Relaxed structures: P4/mbm Mo3B2(110) on P63/mmc Ru(10-11)

2 cells of Mo3B2(110) on 4 of Ru(10-11), with [001] along [01-1-1]; the film is strained by +3.0% and −4.5% in the plane and +0.8% along its normal. The learned potential PET-MAD placed the film on the substrate, for up to three pairs of terminations. DFT then relaxed up to 6 Å on each side of the interface, with the rest of the substrate held and the rest of the film rigid, and the same atoms of each slab alone.

The interface (24 B, 36 Mo and 48 Ru atoms), relaxed in r2SCAN+rVV10:
108
Lattice="-4.0487 4.8653 0 -6.7479 -4.8653 0 0 0 38.4" pbc="T T F"
Ru -9.448 -0.173 7.482
Ru -6.749 -0.173 7.482
Ru -4.05 -0.173 7.482
Ru -1.351 -0.173 7.482
Ru -8.098 -2.393 7.766
Ru -5.398 -2.393 7.766
Ru -6.748 2.472 7.766
Ru -4.049 2.472 7.766
Ru -6.75 -3.947 9.438
Ru -8.1 0.918 9.438
Ru -5.4 0.918 9.438
Ru -2.701 0.918 9.438
Ru -9.447 -1.321 9.742
Ru -6.748 -1.321 9.742
Ru -4.049 -1.321 9.742
Ru -5.399 3.544 9.742
Ru -8.098 -2.808 11.492
Ru -5.399 -2.808 11.492
Ru -6.749 2.057 11.492
Ru -4.049 2.057 11.492
Ru -8.098 -0.189 11.828
Ru -5.399 -0.189 11.828
Ru -2.7 -0.189 11.828
Ru -4.049 4.677 11.828
Ru -6.74 -1.667 13.52
Ru -5.397 3.183 13.524
Ru -2.681 3.19 13.519
Ru -4.057 -1.678 13.559
Ru -9.438 0.949 13.85
Ru -1.338 0.948 13.846
Ru -6.743 0.931 13.892
Ru -4.055 0.928 13.865
Ru -2.708 -0.559 15.544
Ru -4.038 4.358 15.498
Ru -8.086 -0.526 15.581
Ru -5.409 -0.56 15.677
Ru -2.677 2.062 15.839
Ru -6.716 -2.79 15.897
Ru -5.418 2.039 15.896
Ru -4.015 -2.797 16.003
Ru -1.36 0.598 17.545
Ru -4.044 0.57 17.611
Ru -9.426 0.569 17.674
Ru -3.967 3.184 17.733
Ru -8.037 -1.675 17.892
Ru -2.619 -1.694 17.852
Ru -6.69 0.59 18.193
Ru -5.257 -1.754 18.453
B -2.741 1.87 18.963
B -0.844 -0.581 19.212
B -7.479 2.345 19.722
B -6.984 -1.074 19.755
B -8.951 1.308 19.76
Mo -7.316 -3.366 19.941
B -5.436 -0.059 19.853
Mo -5.028 2.156 19.924
Mo -9.488 -0.9 20.007
Mo -2.992 -0.205 19.961
B -0.825 -0.585 20.947
B -2.805 1.855 20.854
Mo -7.251 0.652 21.266
Mo -5.194 -1.788 21.386
Mo -7.882 -1.782 22.021
Mo -2.516 -1.811 22.03
Mo -4.53 0.634 22.034
Mo -5.855 -4.207 22.059
Mo -1.828 0.651 22.694
Mo -3.853 3.064 22.696
B -4.18 -3.007 23.19
B -6.206 -0.578 23.186
Mo -6.056 1.495 24.148
Mo -6.372 -2.649 24.168
Mo -4.022 -0.935 24.164
Mo -8.387 -0.218 24.152
B -0.073 -0.026 24.168
B -3.57 1.303 24.17
B -2.091 2.412 24.163
B -5.602 3.737 24.164
B -4.182 -3.008 25.136
B -6.207 -0.576 25.136
Mo -1.82 0.64 25.651
Mo -3.845 3.073 25.651
Mo -5.864 -4.225 26.297
Mo -7.889 -1.792 26.297
Mo -2.502 -1.792 26.296
Mo -4.526 0.64 26.296
Mo -5.194 -1.792 26.928
Mo -7.219 0.64 26.928
B -0.809 -0.578 27.486
B -2.834 1.855 27.486
B -4.924 -3.55 28.437
Mo -7.391 -3.351 28.438
B -3.44 -2.467 28.437
B -6.949 -1.117 28.437
Mo -9.415 -0.919 28.438
Mo -2.997 -0.235 28.437
B -5.464 -0.034 28.437
Mo -5.021 2.197 28.437
B -0.807 -0.577 29.366
B -2.832 1.856 29.366
Mo -5.195 -1.793 29.805
Mo -7.219 0.64 29.805
Mo -5.874 -4.218 30.573
Mo -7.899 -1.785 30.573
Mo -4.511 0.632 30.575
Mo -6.535 3.065 30.575
Mo -1.825 0.637 30.963
Mo -3.849 3.069 30.963

The strained slab of P4/mbm Mo3B2(110) alone (24 B and 36 Mo atoms), relaxed in r2SCAN+rVV10:
60
Lattice="-4.0487 4.8653 0 -6.7479 -4.8653 0 0 0 25.6" pbc="T T F"
B -2.814 1.858 6.911
B -4.838 4.29 6.911
Mo -7.413 -3.344 7.617
Mo -9.438 -0.911 7.617
Mo -2.938 -0.239 7.617
Mo -4.962 2.194 7.617
B -3.464 -2.472 7.667
B -6.888 -1.111 7.669
B -5.488 -0.039 7.667
B -8.912 1.322 7.669
B -2.813 1.858 8.645
B -4.838 4.291 8.645
Mo -5.176 -1.791 9.091
Mo -7.2 0.642 9.091
Mo -7.867 -1.783 9.743
Mo -9.891 0.65 9.743
Mo -4.508 0.634 9.742
Mo -6.533 3.066 9.742
Mo -1.801 0.642 10.392
Mo -3.826 3.074 10.392
B -6.188 -0.575 10.926
B -8.212 1.858 10.926
Mo -6.353 -2.652 11.883
Mo -3.998 -0.93 11.882
Mo -8.377 -0.22 11.883
B -0.051 -0.027 11.882
B -3.552 1.31 11.882
Mo -6.022 1.503 11.882
B -2.075 2.406 11.882
B -5.576 3.743 11.882
B -6.187 -0.574 12.857
B -8.212 1.858 12.857
Mo -1.801 0.642 13.373
Mo -3.825 3.074 13.373
Mo -7.87 -1.791 14.019
Mo -9.894 0.642 14.019
Mo -4.507 0.641 14.018
Mo -6.531 3.074 14.018
Mo -5.175 -1.791 14.65
Mo -7.199 0.641 14.65
B -2.814 1.857 15.207
B -4.839 4.289 15.207
Mo -7.371 -3.35 16.16
B -3.42 -2.466 16.158
B -6.929 -1.116 16.159
Mo -9.396 -0.917 16.16
Mo -2.977 -0.234 16.159
B -5.445 -0.033 16.158
B -8.954 1.316 16.159
Mo -5.002 2.199 16.159
B -2.812 1.857 17.088
B -4.837 4.29 17.088
Mo -5.175 -1.791 17.527
Mo -7.2 0.641 17.527
Mo -5.855 -4.216 18.294
Mo -7.879 -1.784 18.294
Mo -4.491 0.633 18.297
Mo -6.516 3.066 18.297
Mo -1.806 0.638 18.685
Mo -3.83 3.071 18.685

The interface (24 B, 36 Mo and 48 Ru atoms), relaxed in r2SCAN+rVV10:
108
Lattice="-4.0487 4.8653 0 -6.7479 -4.8653 0 0 0 38.4" pbc="T T F"
Ru -9.448 -0.173 7.232
Ru -6.749 -0.173 7.232
Ru -4.05 -0.173 7.232
Ru -1.351 -0.173 7.232
Ru -8.098 -2.393 7.516
Ru -5.398 -2.393 7.516
Ru -6.748 2.472 7.516
Ru -4.049 2.472 7.516
Ru -6.75 -3.947 9.188
Ru -8.1 0.918 9.188
Ru -5.4 0.918 9.188
Ru -2.701 0.918 9.188
Ru -9.447 -1.321 9.492
Ru -6.748 -1.321 9.492
Ru -4.049 -1.321 9.492
Ru -5.399 3.544 9.492
Ru -8.098 -2.808 11.242
Ru -5.399 -2.808 11.242
Ru -6.749 2.057 11.242
Ru -4.049 2.057 11.242
Ru -8.098 -0.189 11.579
Ru -5.399 -0.189 11.579
Ru -2.7 -0.189 11.579
Ru -4.049 4.677 11.579
Ru -6.738 -1.678 13.267
Ru -4.042 -1.677 13.277
Ru -5.399 3.179 13.294
Ru -2.707 3.179 13.277
Ru -9.438 0.937 13.605
Ru -6.746 0.949 13.598
Ru -4.046 0.929 13.617
Ru -1.359 0.92 13.622
Ru -8.074 -0.525 15.281
Ru -5.389 -0.532 15.29
Ru -4.042 4.319 15.329
Ru -2.713 -0.548 15.4
Ru -6.723 -2.797 15.624
Ru -4.018 -2.798 15.649
Ru -5.375 2.04 15.734
Ru -2.702 2.043 15.675
Ru -9.433 0.591 17.285
Ru -6.758 0.577 17.412
Ru -1.331 0.56 17.388
Ru -8.081 -1.728 17.512
Ru -5.366 -1.684 17.593
Ru -4.03 0.54 17.63
Ru -4.039 3.163 17.663
Ru -2.627 -1.672 17.881
Mo -6.789 -2.997 19.438
Mo -8.848 -0.504 19.52
Mo -8.129 1.919 19.649
Mo -2.737 1.854 19.639
Mo -6.117 -0.504 19.721
Mo -0.782 -0.548 19.762
Mo -3.44 -0.531 20.475
Mo -5.458 1.9 20.498
B -5.808 -4.174 21.106
B -7.804 -1.766 21.077
B -1.688 -1.207 21.924
B -5.184 0.138 21.916
B -3.692 1.24 21.892
B -7.221 2.555 21.892
Mo -5.617 -2.099 21.968
Mo -7.644 0.336 21.987
Mo -1.249 1.029 21.989
Mo -3.262 3.459 21.983
B -7.81 -1.749 22.919
B -9.846 0.681 22.928
Mo -3.437 -0.536 23.409
Mo -5.454 1.895 23.426
Mo -6.119 -0.529 24.101
Mo -8.148 1.905 24.095
Mo -2.765 1.887 24.1
Mo -4.793 4.321 24.1
Mo -6.805 -2.969 24.749
Mo -8.83 -0.536 24.749
B -4.445 0.68 25.266
B -6.469 3.113 25.266
B -8.571 -2.298 26.233
Mo -4.579 -1.395 26.234
B -7.066 -1.206 26.233
B -10.596 0.134 26.233
Mo -2.285 0.322 26.233
Mo -6.604 1.038 26.234
B -9.091 1.226 26.233
Mo -4.31 2.754 26.233
B -4.445 0.679 27.181
B -6.469 3.111 27.181
Mo -6.806 -2.97 27.733
Mo -8.83 -0.537 27.733
Mo -6.136 -0.537 28.369
Mo -8.16 1.896 28.369
Mo -2.754 1.894 28.367
Mo -4.779 4.326 28.367
Mo -3.431 -0.539 29.02
Mo -5.456 1.894 29.02
B -7.817 -1.755 29.49
B -9.842 0.678 29.49
B -1.718 -1.228 30.413
B -5.149 0.153 30.408
B -3.743 1.204 30.413
B -7.173 2.586 30.408
Mo -5.668 -2.09 30.488
Mo -7.692 0.343 30.488
Mo -1.199 1.011 30.482
Mo -3.223 3.444 30.482
B -7.82 -1.757 31.209
B -9.844 0.675 31.209

The strained slab of P4/mbm Mo3B2(110) alone (24 B and 36 Mo atoms), relaxed in r2SCAN+rVV10:
60
Lattice="-4.0487 4.8653 0 -6.7479 -4.8653 0 0 0 25.6" pbc="T T F"
Mo -6.787 -2.959 6.919
Mo -8.812 -0.526 6.919
Mo -6.104 -0.523 7.258
Mo -8.128 1.909 7.258
Mo -2.747 1.905 7.258
Mo -4.771 4.337 7.258
Mo -3.413 -0.526 8.065
Mo -5.437 1.907 8.065
B -7.799 -1.742 8.516
B -9.824 0.691 8.516
Mo -5.611 -2.081 9.418
B -1.654 -1.192 9.424
B -5.172 0.14 9.424
Mo -7.635 0.351 9.418
Mo -1.215 1.03 9.418
B -3.678 1.241 9.424
B -7.197 2.573 9.424
Mo -3.24 3.462 9.418
B -7.799 -1.742 10.387
B -9.824 0.691 10.387
Mo -3.413 -0.526 10.931
Mo -5.437 1.907 10.931
Mo -6.108 -0.525 11.572
Mo -8.133 1.908 11.572
Mo -2.742 1.906 11.572
Mo -4.767 4.338 11.572
Mo -6.786 -2.958 12.225
Mo -8.811 -0.526 12.225
B -4.426 0.69 12.742
B -6.45 3.123 12.742
B -8.552 -2.288 13.709
Mo -4.56 -1.384 13.71
B -7.047 -1.196 13.709
B -10.577 0.145 13.709
Mo -2.266 0.332 13.709
Mo -6.585 1.048 13.71
B -9.072 1.237 13.709
Mo -4.291 2.765 13.709
B -4.426 0.689 14.658
B -6.45 3.122 14.658
Mo -6.787 -2.959 15.21
Mo -8.811 -0.526 15.21
Mo -6.117 -0.526 15.845
Mo -8.141 1.906 15.845
Mo -2.735 1.904 15.843
Mo -4.76 4.337 15.843
Mo -3.412 -0.528 16.497
Mo -5.437 1.905 16.497
B -7.798 -1.744 16.966
B -9.822 0.688 16.966
B -1.699 -1.218 17.889
B -5.129 0.164 17.884
B -3.724 1.215 17.889
B -7.154 2.596 17.884
Mo -5.649 -2.079 17.964
Mo -7.673 0.354 17.964
Mo -1.18 1.022 17.959
Mo -3.204 3.454 17.959
B -7.801 -1.747 18.686
B -9.825 0.686 18.686

The interface (24 B, 36 Mo and 48 Ru atoms), relaxed in r2SCAN+rVV10:
108
Lattice="-4.0487 4.8653 0 -6.7479 -4.8653 0 0 0 38.4" pbc="T T F"
Ru -9.448 -0.173 7.492
Ru -6.749 -0.173 7.492
Ru -4.05 -0.173 7.492
Ru -1.351 -0.173 7.492
Ru -8.098 -2.393 7.777
Ru -5.398 -2.393 7.777
Ru -6.748 2.472 7.777
Ru -4.049 2.472 7.777
Ru -6.75 -3.947 9.448
Ru -8.1 0.918 9.448
Ru -5.4 0.918 9.448
Ru -2.701 0.918 9.448
Ru -9.447 -1.321 9.753
Ru -6.748 -1.321 9.753
Ru -4.049 -1.321 9.753
Ru -5.399 3.544 9.753
Ru -8.098 -2.808 11.502
Ru -5.399 -2.808 11.502
Ru -6.749 2.057 11.502
Ru -4.049 2.057 11.502
Ru -8.098 -0.189 11.839
Ru -5.399 -0.189 11.839
Ru -2.7 -0.189 11.839
Ru -4.049 4.677 11.839
Ru -6.76 -1.68 13.546
Ru -4.041 -1.686 13.525
Ru -5.391 3.178 13.542
Ru -2.695 3.189 13.55
Ru -9.449 0.933 13.888
Ru -6.757 0.941 13.854
Ru -4.035 0.934 13.867
Ru -1.342 0.936 13.879
Ru -5.423 -0.523 15.493
Ru -8.104 -0.577 15.622
Ru -2.694 -0.53 15.58
Ru -4.032 4.33 15.623
Ru -6.744 -2.825 15.944
Ru -4.074 -2.836 15.926
Ru -5.377 2.071 15.897
Ru -2.674 2.064 15.954
Ru -4.068 0.546 17.589
Ru -6.737 0.556 17.573
Ru -1.364 0.517 17.691
Ru -5.301 -1.625 17.752
Ru -2.728 -1.708 17.897
Ru -4.038 3.162 17.94
Ru -9.453 0.549 17.956
Ru -8.014 -1.747 18.173
B -5.932 -2.535 19.344
B -7.832 0.117 19.304
Mo -3.392 1.332 19.912
Mo -5.444 3.769 19.994
Mo -4.119 -1.15 20.112
Mo -6.092 1.305 20.093
Mo -7.532 -3.572 20.308
Mo -9.543 -1.094 20.276
Mo -6.804 -1.122 21.061
Mo -8.826 1.295 21.082
B -2.451 0.087 21.59
B -4.436 2.516 21.586
B -6.548 -2.897 22.49
B -5.042 -1.782 22.457
B -8.565 -0.472 22.483
Mo -4.619 0.43 22.454
B -7.051 0.646 22.455
Mo -2.258 2.171 22.512
Mo -6.634 2.858 22.456
Mo -4.287 4.608 22.539
B -2.437 0.077 23.443
B -4.459 2.505 23.44
Mo -6.806 -1.121 23.945
Mo -8.82 1.31 23.948
Mo -7.487 -3.554 24.638
Mo -9.511 -1.122 24.641
Mo -4.115 -1.13 24.622
Mo -6.137 1.304 24.627
Mo -3.439 1.305 25.284
Mo -5.464 3.738 25.284
B -5.802 -2.344 25.801
B -7.826 0.088 25.801
Mo -7.963 -1.982 26.74
Mo -5.665 -0.272 26.74
Mo -9.988 0.451 26.74
Mo -7.689 2.161 26.74
B -3.176 -0.456 26.764
B -1.678 0.633 26.765
B -5.201 1.976 26.764
B -3.702 3.066 26.765
B -5.801 -2.345 27.721
B -7.825 0.088 27.721
Mo -3.438 1.303 28.228
Mo -5.462 3.736 28.228
Mo -7.504 -3.58 28.911
Mo -9.528 -1.147 28.911
Mo -4.099 -1.109 28.91
Mo -6.124 1.324 28.91
Mo -6.812 -1.129 29.548
Mo -8.836 1.303 29.548
B -2.429 0.085 30.164
B -4.454 2.518 30.164
B -6.531 -2.89 30.941
B -5.072 -1.802 30.945
B -8.556 -0.457 30.941
Mo -4.691 0.413 30.885
B -7.096 0.631 30.945
Mo -2.194 2.195 30.884
Mo -6.716 2.845 30.885
Mo -4.218 4.628 30.884

The strained slab of P4/mbm Mo3B2(110) alone (24 B and 36 Mo atoms), relaxed in r2SCAN+rVV10:
60
Lattice="-4.0487 4.8653 0 -6.7479 -4.8653 0 0 0 25.6" pbc="T T F"
B -5.788 -2.37 7.072
B -7.813 0.062 7.072
Mo -3.427 1.278 7.506
Mo -5.451 3.711 7.506
Mo -7.469 -3.568 7.784
Mo -4.108 -1.173 7.784
Mo -9.493 -1.135 7.784
Mo -6.132 1.259 7.784
Mo -6.801 -1.154 8.656
Mo -8.825 1.278 8.656
B -2.414 0.062 9.107
B -4.439 2.495 9.107
Mo -4.599 0.403 10.01
Mo -2.255 2.154 10.01
Mo -6.623 2.836 10.01
Mo -4.279 4.587 10.01
B -6.548 -2.932 10.054
B -5.029 -1.809 10.054
B -8.573 -0.5 10.054
B -7.053 0.624 10.054
B -2.414 0.062 10.972
B -4.439 2.495 10.972
Mo -6.801 -1.154 11.507
Mo -8.825 1.278 11.507
Mo -7.478 -3.589 12.183
Mo -9.502 -1.157 12.183
Mo -4.099 -1.152 12.183
Mo -6.123 1.281 12.183
Mo -3.426 1.278 12.831
Mo -5.451 3.711 12.831
B -5.789 -2.371 13.348
B -7.813 0.062 13.348
Mo -7.95 -2.008 14.287
B -3.163 -0.483 14.311
Mo -5.652 -0.299 14.287
Mo -9.975 0.424 14.287
B -1.665 0.607 14.312
B -5.188 1.95 14.311
Mo -7.676 2.134 14.287
B -3.689 3.039 14.312
B -5.788 -2.371 15.267
B -7.812 0.061 15.267
Mo -3.425 1.277 15.775
Mo -5.449 3.709 15.775
Mo -7.491 -3.606 16.458
Mo -9.515 -1.174 16.458
Mo -4.086 -1.135 16.457
Mo -6.111 1.297 16.457
Mo -6.799 -1.156 17.095
Mo -8.823 1.277 17.095
B -2.416 0.058 17.711
B -4.441 2.491 17.711
Mo -4.678 0.386 18.432
Mo -2.181 2.168 18.43
Mo -6.703 2.819 18.432
Mo -4.205 4.601 18.43
B -6.518 -2.917 18.488
B -5.059 -1.828 18.492
B -8.543 -0.484 18.488
B -7.083 0.604 18.492
